Relaxed structures from a DFT study of these cases:
- MoO2Cl2 adsorbed on a full inhibitor layer of tris(dimethylamino)(methyl)silane (bound by SiMe(NMe2)3 + H* → SiC5H15N2* + C2H7N; 1.4 per nm²) on amorphous SiO2 with 4.1 OH per nm²
- the reaction O-[C5H15N2Si]* + MoO2Cl2 → O-MoOCl2(O[C5H15N2Si])* at a full inhibitor layer of tris(dimethylamino)(methyl)silane (bound by SiMe(NMe2)3 + H* → SiC5H15N2* + C2H7N; 1.4 per nm²) on amorphous SiO2 with 4.1 OH per nm²
- the reaction O-H* + MoO2Cl2 → O-MoO2Cl* + HCl at a full inhibitor layer of tris(dimethylamino)(methyl)silane (bound by SiMe(NMe2)3 + H* → SiC5H15N2* + C2H7N; 1.4 per nm²) on amorphous SiO2 with 4.1 OH per nm²
- MoO2Cl2 adsorbed on a full inhibitor layer of tris(dimethylamino)(methyl)silane (bound by SiMe(NMe2)3 + H* → SiC5H15N2* + C2H7N; 1.4 per nm²), less one molecule per cell, on amorphous SiO2 with 4.1 OH per nm²
- the reaction O-H* + MoO2Cl2 → O-MoO2Cl* + HCl at a full inhibitor layer of tris(dimethylamino)(methyl)silane (bound by SiMe(NMe2)3 + H* → SiC5H15N2* + C2H7N; 1.4 per nm²), less one molecule per cell, on amorphous SiO2 with 4.1 OH per nm²
- the reaction O-[C5H15N2Si]* + MoO2Cl2 → O-MoOCl2(O[C5H15N2Si])* at a full inhibitor layer of tris(dimethylamino)(methyl)silane (bound by SiMe(NMe2)3 + H* → SiC5H15N2* + C2H7N; 1.4 per nm²), less one molecule per cell, on amorphous SiO2 with 4.1 OH per nm²

They can include metastable forms and reference structures, such as a clean host or a free molecule. Learned potentials proposed many of the starting structures, and made any amorphous part.

A slab (C10ClH39MoN4O62Si31), relaxed in r2SCAN+rVV10 with the first 34 atoms held:
148
Lattice="12.0481 0 0 -0.1842 12.0409 0 0 0 27.5" pbc="T T F"
H 6.495 8.504 6
H 1.397 2.37 6.221
H 5.891 4.253 6.189
H 11.44 11.547 6.235
O 0.269 11.591 6.618
O 0.771 2.226 6.933
O 8.161 3.645 7.092
H 10.633 4.226 7.212
Si 6.606 3.958 7.436
Si 6.571 8.685 7.449
Si 0.771 0.764 7.654
O 7.192 10.182 7.743
H 2.94 4.14 7.884
Si 9.444 3.98 8.027
O 5.941 2.668 8.148
O 7.549 7.546 8.092
O 5.076 8.57 8.086
O 2.237 0.405 8.21
O 6.488 5.182 8.481
O 9.145 0.083 8.704
O 11.695 0.874 8.784
O 9.067 5.368 8.81
O 3.884 10.753 8.875
O 9.703 2.679 8.951
Si 7.654 6.183 8.968
Si 7.948 10.878 9
Si 3.326 0.06 9.347
Si 10.2 1.178 9.301
Si 4.285 9.267 9.312
O 8.806 9.659 9.647
O 2.968 8.441 9.835
O 6.863 11.426 10.101
O 5.329 9.28 10.562
O 2.308 11.819 10.685
Si 3.028 4.295 9.323
O 3.051 5.891 9.45
O 4.471 1.161 9.657
Si 5.363 2.51 9.662
O 4.391 3.745 9.992
O 1.817 3.582 10.127
O 7.329 6.404 10.547
Si 2.847 7.015 10.558
O 6.533 2.613 10.785
O 10.342 1.1 10.9
O 1.386 6.764 11.213
Si 9.187 9.49 11.217
O 11.741 3.275 11.501
O 10.655 10.042 11.507
Si 1.306 3.307 11.643
O 4.124 7.044 11.579
O 9.038 3.206 11.706
O 9.017 7.966 11.704
Si 7.097 11.497 11.721
Si 10.449 2.391 11.884
Si 4.964 8.404 11.918
O 7.968 0.868 12.04
Si 7.624 2.443 11.968
Si 7.688 7.077 11.96
Si 1.987 0.286 12.127
O 8.129 10.328 12.104
O 1.969 1.921 12.209
O 0.297 11.838 12.322
O 6.415 7.968 12.509
O 1.706 4.576 12.6
Si 1.124 6.105 12.681
Si 11.385 10.653 12.815
O 5.863 11.364 12.771
O 4.026 9.248 12.917
O 8.019 6.098 13.203
O 2.694 11.566 13.249
O 11.656 6.081 13.261
O 10.674 1.919 13.392
O 0.164 9.4 13.408
O 7.138 2.821 13.465
O 1.868 7.201 13.639
H 4.169 5.795 13.726
O 10.347 11.346 13.849
H 5.677 4.887 13.948
Si 3.32 10.255 13.98
H 4.122 4.061 14.06
H 7.592 8.611 14.198
C 4.651 4.993 14.296
Si 1.056 8.436 14.357
Si 5.891 11.391 14.427
Si 10.295 0.791 14.491
Si 7.39 1.958 14.841
Si 8.312 6.512 14.755
O 8.742 1.057 14.855
Si 11.413 6.206 14.9
O 8.154 8.176 14.863
O 2.239 9.431 14.882
O 6.198 0.862 14.964
O 7.08 10.428 14.952
O 4.481 10.801 14.954
H 2.919 1.259 15.062
H 1.686 2.531 15.137
O 9.816 6.155 15.163
O 0.009 7.671 15.341
O 0.145 5.042 15.639
O 11.25 1.051 15.735
C 2.396 1.95 15.731
N 4.615 5.241 15.726
O 7.255 5.783 15.722
H 5.646 8.362 15.842
H 7.374 3.919 15.929
H 2.588 4.685 15.861
H 2.845 6.42 15.906
H 3.15 2.641 16.133
O 7.383 2.963 16.09
H 11.954 4.223 16.195
C 3.264 5.457 16.227
O 9.531 10.749 16.392
Mo 8.108 9.868 16.492
Si 5.844 6.013 16.619
N 1.719 1.235 16.797
C 5.508 7.835 16.792
H 9.675 2.895 16.925
H 4.453 7.965 17.049
H 3.03 11.813 17.049
Si 0.055 1.409 17.076
H 3.252 5.429 17.32
N 11.728 3.113 17.383
H 5.045 3.478 17.504
C 2.638 0.493 17.64
H 10.123 4.472 17.582
H 6.073 8.342 17.575
C 10.311 3.395 17.653
Cl 8.891 8.037 17.697
O 7.221 10.623 17.703
H 3.357 1.163 18.131
N 5.912 5.274 18.148
H 1.577 3.511 18.206
H 11.575 11.334 18.298
C 0.529 3.733 18.408
C 5.489 3.907 18.399
H 0.397 4.818 18.387
H 1.917 11.986 18.413
C 11.536 0.346 18.479
H 10.451 0.427 18.578
H 10.012 3.067 18.657
H 6.334 3.272 18.691
H 6.766 6.926 19.14
H 4.751 3.884 19.212
C 6.502 5.886 19.323
H 11.984 0.636 19.432
H 0.281 3.379 19.418
H 7.416 5.361 19.63
H 5.801 5.853 20.167

A slab (C10H40N4O60Si31), relaxed in r2SCAN+rVV10 with the first 34 atoms held:
145
Lattice="12.0481 0 0 -0.1842 12.0409 0 0 0 27.5" pbc="T T F"
H 6.495 8.504 6
H 1.397 2.37 6.221
H 5.891 4.253 6.189
H 11.44 11.547 6.235
O 0.269 11.591 6.618
O 0.771 2.226 6.933
O 8.161 3.645 7.092
H 10.633 4.226 7.212
Si 6.606 3.958 7.436
Si 6.571 8.685 7.449
Si 0.771 0.764 7.654
O 7.192 10.182 7.743
H 2.94 4.14 7.884
Si 9.444 3.98 8.027
O 5.941 2.668 8.148
O 7.549 7.546 8.092
O 5.076 8.57 8.086
O 2.237 0.405 8.21
O 6.488 5.182 8.481
O 9.145 0.083 8.704
O 11.695 0.874 8.784
O 9.067 5.368 8.81
O 3.884 10.753 8.875
O 9.703 2.679 8.951
Si 7.654 6.183 8.968
Si 7.948 10.878 9
Si 3.326 0.06 9.347
Si 10.2 1.178 9.301
Si 4.285 9.267 9.312
O 8.806 9.659 9.647
O 2.968 8.441 9.835
O 6.863 11.426 10.101
O 5.329 9.28 10.562
O 2.308 11.819 10.685
Si 3.024 4.29 9.324
O 3.033 5.887 9.449
O 4.469 1.163 9.659
Si 5.364 2.511 9.663
O 4.389 3.745 9.993
O 1.815 3.57 10.132
O 7.326 6.395 10.543
Si 2.857 7.014 10.559
O 6.536 2.615 10.786
O 10.362 1.103 10.903
O 1.406 6.763 11.243
Si 9.183 9.49 11.221
O 10.648 10.049 11.54
O 11.757 3.274 11.553
O 4.132 7.027 11.577
O 9.031 7.956 11.639
O 9.049 3.2 11.709
Si 1.326 3.293 11.652
Si 7.094 11.501 11.712
Si 10.454 2.388 11.894
Si 4.984 8.385 11.912
O 7.97 0.87 12.039
Si 7.627 2.448 11.971
Si 7.71 7.075 11.956
Si 1.993 0.263 12.137
O 8.127 10.338 12.105
O 1.969 1.899 12.213
O 0.308 11.804 12.388
O 6.422 7.944 12.496
O 1.762 4.554 12.61
Si 1.186 6.084 12.703
O 5.832 11.382 12.728
O 4.026 9.227 12.903
Si 11.383 10.614 12.86
O 8.097 6.087 13.17
O 2.726 11.56 13.249
O 11.725 6.035 13.303
O 10.661 1.902 13.413
O 0.159 9.35 13.441
O 7.153 2.829 13.468
O 1.926 7.171 13.675
O 10.349 11.306 13.923
Si 3.34 10.238 13.969
H 5.33 4.903 14.26
Si 1.1 8.412 14.373
Si 5.868 11.425 14.379
Si 10.261 0.777 14.497
O 8.636 8.282 14.618
H 7.892 8.906 14.64
Si 8.447 6.679 14.665
O 8.686 0.982 14.833
Si 7.368 1.965 14.85
H 4.588 3.387 14.782
O 6.128 0.904 14.899
H 1.202 1.914 14.881
Si 11.454 6.21 14.925
O 2.259 9.43 14.884
O 4.512 10.764 14.941
C 4.703 4.447 15.028
H 3.706 4.907 14.997
O 7.091 10.517 14.961
H 7.933 10.988 15.01
H 2.9 1.472 15.094
O 9.875 6.1 15.166
H 4.592 7.49 15.256
O 0.087 7.637 15.39
C 1.987 1.767 15.623
O 7.301 6.184 15.658
O 11.123 1.04 15.812
H 11.868 4.173 15.754
O 0.183 5.063 15.771
H 2.186 2.739 16.1
O 7.414 2.921 16.119
H 6.666 3.603 16.222
N 5.33 4.595 16.348
C 4.863 7.537 16.315
H 11.582 10.17 16.319
H 5.296 8.522 16.501
N 1.606 0.737 16.571
Si 6.043 6.161 16.687
H 3.578 0.111 16.939
H 3.931 7.46 16.88
Si 12.037 0.45 17.056
H 4.43 2.902 17.201
C 11.466 10.692 17.271
C 4.518 3.976 17.393
H 3.503 4.395 17.436
C 2.676 0.395 17.492
H 10.437 10.524 17.595
H 8.251 4.96 17.822
H 0.075 10.209 17.996
H 1.016 2.828 18.057
H 2.202 11.588 18.116
H 2.937 1.228 18.164
H 11.404 3.408 18.296
N 6.625 6.209 18.283
H 4.994 4.111 18.365
N 11.685 1.307 18.499
C 0.104 2.675 18.635
C 7.733 5.365 18.692
H 9.643 1.709 18.931
H 5.115 7.454 19.034
H 10.16 0.032 19.181
C 10.475 1.072 19.265
H 7.397 4.519 19.31
H 8.456 5.942 19.282
C 5.923 6.816 19.391
H 0.329 2.9 19.684
H 6.603 7.437 19.987
H 5.489 6.063 20.065
H 10.65 1.283 20.326

A slab (C10Cl2H40MoN4O62Si31), relaxed in r2SCAN+rVV10 with the first 34 atoms held:
150
Lattice="12.0481 0 0 -0.1842 12.0409 0 0 0 27.5" pbc="T T F"
H 6.495 8.504 6
H 1.397 2.37 6.221
H 5.891 4.253 6.189
H 11.44 11.547 6.235
O 0.269 11.591 6.618
O 0.771 2.226 6.933
O 8.161 3.645 7.092
H 10.633 4.226 7.212
Si 6.606 3.958 7.436
Si 6.571 8.685 7.449
Si 0.771 0.764 7.654
O 7.192 10.182 7.743
H 2.94 4.14 7.884
Si 9.444 3.98 8.027
O 5.941 2.668 8.148
O 7.549 7.546 8.092
O 5.076 8.57 8.086
O 2.237 0.405 8.21
O 6.488 5.182 8.481
O 9.145 0.083 8.704
O 11.695 0.874 8.784
O 9.067 5.368 8.81
O 3.884 10.753 8.875
O 9.703 2.679 8.951
Si 7.654 6.183 8.968
Si 7.948 10.878 9
Si 3.326 0.06 9.347
Si 10.2 1.178 9.301
Si 4.285 9.267 9.312
O 8.806 9.659 9.647
O 2.968 8.441 9.835
O 6.863 11.426 10.101
O 5.329 9.28 10.562
O 2.308 11.819 10.685
Si 3.023 4.276 9.323
O 3.052 5.875 9.425
O 4.474 1.158 9.659
Si 5.372 2.506 9.668
O 4.385 3.732 10.003
O 1.806 3.561 10.127
O 7.339 6.42 10.543
Si 2.865 7.004 10.529
O 6.538 2.612 10.799
O 10.345 1.099 10.908
O 1.399 6.757 11.177
Si 9.181 9.486 11.219
O 10.656 10.04 11.497
O 11.748 3.247 11.572
O 4.137 7.009 11.552
Si 1.314 3.286 11.651
O 9.022 7.968 11.712
Si 7.083 11.494 11.707
O 9.042 3.176 11.772
Si 10.449 2.357 11.938
Si 4.974 8.378 11.9
Si 7.608 2.438 12.013
Si 7.698 7.071 11.978
Si 1.989 0.264 12.139
O 7.946 0.859 12.072
O 8.126 10.338 12.101
O 1.979 1.903 12.224
O 0.3 11.813 12.389
O 6.403 7.936 12.507
O 1.759 4.568 12.576
Si 1.172 6.098 12.639
O 5.807 11.338 12.692
Si 11.35 10.633 12.831
O 3.986 9.213 12.861
H 4.636 4.274 13.179
O 8.033 6.037 13.165
O 11.719 6.068 13.226
O 2.729 11.568 13.252
O 10.68 1.861 13.45
O 0.125 9.373 13.431
O 7.088 2.82 13.494
O 1.917 7.191 13.607
O 10.234 11.293 13.823
H 5.593 5.595 13.872
H 3.815 5.698 13.858
Si 3.339 10.227 13.944
C 4.668 5.034 13.959
Si 1.083 8.424 14.328
Si 5.879 11.356 14.346
Si 10.213 0.741 14.52
H 3.691 2.659 14.494
H 7.982 10.571 14.544
Si 8.37 6.406 14.736
O 2.255 9.417 14.848
O 6.106 0.827 14.86
O 8.662 1.054 14.874
Si 7.287 1.952 14.896
Si 11.476 6.198 14.856
H 7.433 8.562 14.876
O 7.089 10.413 14.875
O 4.527 10.69 14.923
O 8.192 7.982 15.008
O 9.914 6.147 15.089
C 3.565 3.333 15.343
H 2.585 3.807 15.309
N 4.627 4.377 15.292
O 0.107 7.622 15.346
H 5.53 3.886 15.43
H 3.96 7.564 15.402
H 5.712 7.366 15.533
O 0.183 4.989 15.621
O 7.496 5.421 15.652
O 11.139 0.764 15.822
H 1.525 1.226 15.844
H 2.899 0.114 16.018
H 10.681 9.62 16.039
O 7.005 2.905 16.125
H 11.625 4.367 16.059
C 4.771 7.285 16.075
H 3.674 2.767 16.265
C 2.033 0.547 16.531
H 9.27 10.404 16.725
Si 4.562 5.585 16.752
Cl 9.768 3.476 16.853
H 4.797 8.008 16.893
C 10.333 10.207 16.889
N 0.943 11.551 16.978
H 2.351 7.319 17.121
Si 11.295 11.78 17.086
H 2.433 1.141 17.37
Mo 7.629 4.477 17.362
H 2.455 10.16 17.406
O 5.804 4.997 17.6
N 3.127 5.421 17.614
H 1.146 6.126 17.593
C 2.154 6.489 17.798
H 10.401 9.574 17.776
C 1.58 10.612 17.885
H 1.94 3.752 18.13
O 8.448 5.699 18.156
H 0.889 9.81 18.151
H 3.687 3.56 18.43
C 2.854 4.265 18.454
N 11.062 0.433 18.598
H 8.946 11.65 18.663
H 0.841 1.432 18.828
H 9.183 1.373 18.844
H 2.19 6.869 18.826
H 1.915 11.092 18.817
H 11.459 2.483 18.951
C 9.702 0.433 19.09
C 11.861 1.486 19.188
Cl 7.357 3.054 19.168
H 2.72 4.575 19.496
H 9.688 0.329 20.182
H 11.877 1.386 20.279

A slab (C5Cl2H26MoN2O62Si30), relaxed in r2SCAN+rVV10 with the first 34 atoms held:
128
Lattice="12.0481 0 0 -0.1842 12.0409 0 0 0 27.5" pbc="T T F"
H 6.495 8.504 6
H 1.397 2.37 6.221
H 5.891 4.253 6.189
H 11.44 11.547 6.235
O 0.269 11.591 6.618
O 0.771 2.226 6.933
O 8.161 3.645 7.092
H 10.633 4.226 7.212
Si 6.606 3.958 7.436
Si 6.571 8.685 7.449
Si 0.771 0.764 7.654
O 7.192 10.182 7.743
H 2.94 4.14 7.884
Si 9.444 3.98 8.027
O 5.941 2.668 8.148
O 7.549 7.546 8.092
O 5.076 8.57 8.086
O 2.237 0.405 8.21
O 6.488 5.182 8.481
O 9.145 0.083 8.704
O 11.695 0.874 8.784
O 9.067 5.368 8.81
O 3.884 10.753 8.875
O 9.703 2.679 8.951
Si 7.654 6.183 8.968
Si 7.948 10.878 9
Si 3.326 0.06 9.347
Si 10.2 1.178 9.301
Si 4.285 9.267 9.312
O 8.806 9.659 9.647
O 2.968 8.441 9.835
O 6.863 11.426 10.101
O 5.329 9.28 10.562
O 2.308 11.819 10.685
Si 3.02 4.298 9.323
O 3.054 5.894 9.457
O 4.475 1.158 9.659
Si 5.36 2.513 9.662
O 4.38 3.74 9.991
O 1.8 3.59 10.119
O 7.325 6.417 10.537
Si 2.857 7.018 10.568
O 6.531 2.631 10.787
O 10.348 1.105 10.903
O 1.403 6.767 11.236
Si 9.176 9.505 11.224
O 11.748 3.275 11.541
O 10.639 10.063 11.521
Si 1.317 3.31 11.643
O 4.131 7.046 11.592
O 9.048 3.213 11.701
O 9.015 7.982 11.71
Si 7.089 11.517 11.712
Si 10.451 2.39 11.895
Si 4.969 8.407 11.927
O 7.961 0.885 12.031
Si 7.627 2.464 11.967
Si 7.694 7.079 11.95
Si 1.978 0.284 12.124
O 8.117 10.349 12.114
O 1.97 1.916 12.186
O 0.285 11.839 12.34
O 6.425 7.966 12.51
O 1.75 4.567 12.597
Si 1.166 6.094 12.701
O 5.837 11.399 12.742
Si 11.389 10.638 12.833
O 4.025 9.27 12.907
O 8.057 6.052 13.142
O 11.698 6.047 13.279
O 2.682 11.575 13.25
O 10.643 1.906 13.411
O 0.173 9.373 13.389
O 7.169 2.846 13.473
O 1.898 7.186 13.671
O 10.359 11.317 13.897
Si 3.298 10.256 13.975
H 7.482 8.431 14.283
Si 1.065 8.423 14.362
Si 5.812 11.459 14.388
Si 10.271 0.774 14.502
Si 8.354 6.397 14.705
O 8.683 0.952 14.812
H 2.928 1.888 14.818
Si 7.387 1.96 14.838
O 6.14 0.921 14.917
H 1.358 2.708 14.859
Si 11.455 6.187 14.916
O 8.083 8.019 14.925
O 2.224 9.443 14.881
O 4.449 10.838 14.943
O 7.009 10.49 14.993
H 7.897 10.885 14.954
O 9.856 6.1 15.15
O 0.01 7.67 15.342
C 2.192 2.366 15.474
O 0.202 5.056 15.687
O 7.364 5.545 15.67
O 11.138 1.025 15.808
H 2.664 3.258 15.913
H 6.541 6.001 15.911
H 7.375 3.877 16.001
Cl 5.334 7.989 15.981
O 7.435 2.908 16.117
H 11.975 4.24 16.23
N 1.738 1.428 16.487
H 3.566 0.404 16.605
Cl 9.307 10.111 16.792
Mo 7.245 9.034 16.943
Si 0.12 1.449 17.009
H 9.658 2.872 17.007
C 2.833 0.875 17.266
N 11.721 3.11 17.399
C 10.311 3.356 17.728
H 10.105 4.431 17.705
H 3.361 1.649 17.842
O 7.712 7.75 17.916
O 6.423 10.097 17.945
H 2.475 0.116 17.96
H 1.594 3.523 18.169
H -0.061 11.318 18.178
C 11.901 0.303 18.434
C 0.549 3.715 18.414
H 0.398 4.797 18.432
H 10.843 0.298 18.707
H 10.054 2.989 18.73
H 0.427 0.595 19.315
H 0.342 3.324 19.418

A slab (C5Cl2H26MoN2O62Si30), relaxed in r2SCAN+rVV10 with the first 34 atoms held:
128
Lattice="12.0481 0 0 -0.1842 12.0409 0 0 0 27.5" pbc="T T F"
H 6.495 8.504 6
H 1.397 2.37 6.221
H 5.891 4.253 6.189
H 11.44 11.547 6.235
O 0.269 11.591 6.618
O 0.771 2.226 6.933
O 8.161 3.645 7.092
H 10.633 4.226 7.212
Si 6.606 3.958 7.436
Si 6.571 8.685 7.449
Si 0.771 0.764 7.654
O 7.192 10.182 7.743
H 2.94 4.14 7.884
Si 9.444 3.98 8.027
O 5.941 2.668 8.148
O 7.549 7.546 8.092
O 5.076 8.57 8.086
O 2.237 0.405 8.21
O 6.488 5.182 8.481
O 9.145 0.083 8.704
O 11.695 0.874 8.784
O 9.067 5.368 8.81
O 3.884 10.753 8.875
O 9.703 2.679 8.951
Si 7.654 6.183 8.968
Si 7.948 10.878 9
Si 3.326 0.06 9.347
Si 10.2 1.178 9.301
Si 4.285 9.267 9.312
O 8.806 9.659 9.647
O 2.968 8.441 9.835
O 6.863 11.426 10.101
O 5.329 9.28 10.562
O 2.308 11.819 10.685
Si 3.028 4.29 9.32
O 3.041 5.886 9.437
O 4.472 1.162 9.66
Si 5.364 2.512 9.664
O 4.393 3.746 9.995
O 1.818 3.56 10.113
O 7.334 6.414 10.54
Si 2.853 7.011 10.549
O 6.536 2.613 10.793
O 10.345 1.096 10.903
O 1.399 6.76 11.215
Si 9.171 9.492 11.226
O 11.754 3.265 11.518
O 10.634 10.057 11.535
Si 1.323 3.292 11.634
O 4.13 7.028 11.562
O 9.053 3.197 11.721
O 9.015 7.972 11.701
Si 7.081 11.506 11.707
Si 10.462 2.382 11.89
Si 4.974 8.383 11.913
Si 7.631 2.448 11.973
Si 7.694 7.07 11.97
Si 1.985 0.263 12.136
O 7.962 0.868 12.061
O 8.115 10.346 12.113
O 1.965 1.898 12.197
O 0.294 11.815 12.374
O 6.41 7.938 12.506
O 1.748 4.557 12.579
Si 1.165 6.084 12.677
O 5.812 11.395 12.713
O 4.018 9.228 12.903
Si 11.375 10.624 12.852
O 8.068 6.031 13.145
O 11.695 6.043 13.241
O 2.702 11.553 13.258
O 10.691 1.896 13.404
O 0.15 9.366 13.43
O 7.168 2.826 13.483
O 1.897 7.176 13.65
O 10.323 11.311 13.907
Cl 4.753 5.042 13.99
Si 3.317 10.225 13.975
Si 1.063 8.396 14.366
Si 5.865 11.377 14.363
Si 10.3 0.784 14.503
H 7.956 10.557 14.541
Si 8.378 6.435 14.702
H 2.997 1.94 14.795
Si 7.368 1.922 14.828
H 1.387 2.675 14.805
O 6.159 0.854 14.915
O 8.744 1.064 14.881
Si 11.454 6.143 14.879
O 8.306 8.023 14.924
H 7.498 8.552 14.949
O 2.234 9.412 14.881
O 7.068 10.431 14.896
O 4.496 10.761 14.94
O 9.868 5.991 15.129
O 0.012 7.62 15.337
C 2.227 2.381 15.436
O 0.238 5.001 15.605
O 7.304 5.635 15.652
O 11.206 0.972 15.796
H 7.479 4.678 15.776
H 2.635 3.301 15.879
O 7.346 2.934 16.1
Mo 4.8 5.736 16.133
H -0.04 4.205 16.151
N 1.806 1.428 16.45
O 3.168 5.886 16.474
H 3.658 0.451 16.566
H 6.524 3.095 16.588
Cl 5.469 7.845 16.656
Si 0.192 1.419 16.982
H 9.711 2.778 16.986
C 2.921 0.917 17.227
O 5.308 4.488 17.165
N 11.763 3.064 17.376
H 10.128 4.372 17.62
C 10.352 3.303 17.691
H 3.433 1.718 17.783
H 2.589 0.165 17.94
H 1.634 3.541 18.106
H 0.069 11.279 18.137
H 0.423 4.799 18.338
C 12.005 0.255 18.402
C 0.589 3.719 18.358
H 10.949 0.225 18.677
H 10.095 2.973 18.706
H 0.524 0.553 19.286
H 0.402 3.359 19.379

A slab (C5H26N2O60Si30), relaxed in r2SCAN+rVV10 with the first 34 atoms held:
123
Lattice="12.0481 0 0 -0.1842 12.0409 0 0 0 27.5" pbc="T T F"
H 6.495 8.504 6
H 1.397 2.37 6.221
H 5.891 4.253 6.189
H 11.44 11.547 6.235
O 0.269 11.591 6.618
O 0.771 2.226 6.933
O 8.161 3.645 7.092
H 10.633 4.226 7.212
Si 6.606 3.958 7.436
Si 6.571 8.685 7.449
Si 0.771 0.764 7.654
O 7.192 10.182 7.743
H 2.94 4.14 7.884
Si 9.444 3.98 8.027
O 5.941 2.668 8.148
O 7.549 7.546 8.092
O 5.076 8.57 8.086
O 2.237 0.405 8.21
O 6.488 5.182 8.481
O 9.145 0.083 8.704
O 11.695 0.874 8.784
O 9.067 5.368 8.81
O 3.884 10.753 8.875
O 9.703 2.679 8.951
Si 7.654 6.183 8.968
Si 7.948 10.878 9
Si 3.326 0.06 9.347
Si 10.2 1.178 9.301
Si 4.285 9.267 9.312
O 8.806 9.659 9.647
O 2.968 8.441 9.835
O 6.863 11.426 10.101
O 5.329 9.28 10.562
O 2.308 11.819 10.685
Si 3.025 4.294 9.321
O 3.042 5.891 9.444
O 4.472 1.161 9.659
Si 5.362 2.512 9.661
O 4.387 3.744 9.992
O 1.81 3.578 10.119
O 7.342 6.413 10.545
Si 2.855 7.014 10.557
O 6.541 2.619 10.776
O 10.356 1.108 10.903
O 1.402 6.762 11.231
Si 9.172 9.499 11.226
O 11.756 3.281 11.539
O 10.635 10.067 11.526
Si 1.326 3.305 11.642
O 4.129 7.029 11.576
O 9.051 3.206 11.719
O 9.018 7.978 11.707
Si 7.085 11.513 11.708
Si 10.46 2.393 11.893
Si 4.973 8.389 11.914
O 7.972 0.877 12.037
Si 7.628 2.454 11.963
Si 7.695 7.078 11.972
Si 1.989 0.276 12.132
O 8.116 10.35 12.11
O 1.971 1.909 12.194
O 0.298 11.829 12.371
O 6.411 7.946 12.507
O 1.765 4.562 12.595
Si 1.179 6.089 12.696
O 5.821 11.409 12.72
Si 11.381 10.635 12.84
O 4.013 9.244 12.889
O 8.066 6.059 13.171
O 11.717 6.033 13.284
O 2.711 11.578 13.258
O 10.679 1.903 13.408
O 0.166 9.373 13.401
O 7.136 2.83 13.458
O 1.907 7.188 13.663
O 10.337 11.312 13.907
Si 3.326 10.245 13.964
Si 1.075 8.424 14.355
Si 5.871 11.406 14.372
Si 10.274 0.783 14.494
Si 8.398 6.488 14.71
O 8.704 1.014 14.835
H 2.925 1.906 14.798
Si 7.362 1.957 14.827
H 7.596 8.669 14.82
H 7.974 10.749 14.756
O 6.159 0.873 14.927
H 1.35 2.711 14.854
Si 11.471 6.184 14.916
O 2.239 9.441 14.874
O 7.071 10.446 14.907
O 4.508 10.759 14.935
O 8.344 8.072 14.974
O 9.884 6.041 15.151
O 0.027 7.669 15.344
C 2.192 2.374 15.461
O 7.317 5.659 15.633
O 0.254 5.089 15.72
O 11.148 0.983 15.809
H 2.656 3.268 15.902
H 7.305 3.91 15.894
O 7.357 2.953 16.081
H -0.044 4.256 16.19
H 3.57 0.38 16.539
N 1.752 1.427 16.474
H 7.094 6.078 16.467
H 9.664 2.834 16.939
Si 0.136 1.421 16.993
C 2.857 0.855 17.22
N 11.713 3.065 17.397
H 10.098 4.395 17.636
C 10.298 3.319 17.678
H 3.408 1.619 17.789
H 2.505 0.096 17.918
H -0.019 11.273 18.138
H 1.566 3.487 18.2
C 11.939 0.253 18.411
C 0.516 3.683 18.42
H 0.369 4.766 18.418
H 10.883 0.243 18.692
H 10.006 2.961 18.675
H 0.47 0.535 19.292
H 0.289 3.307 19.426
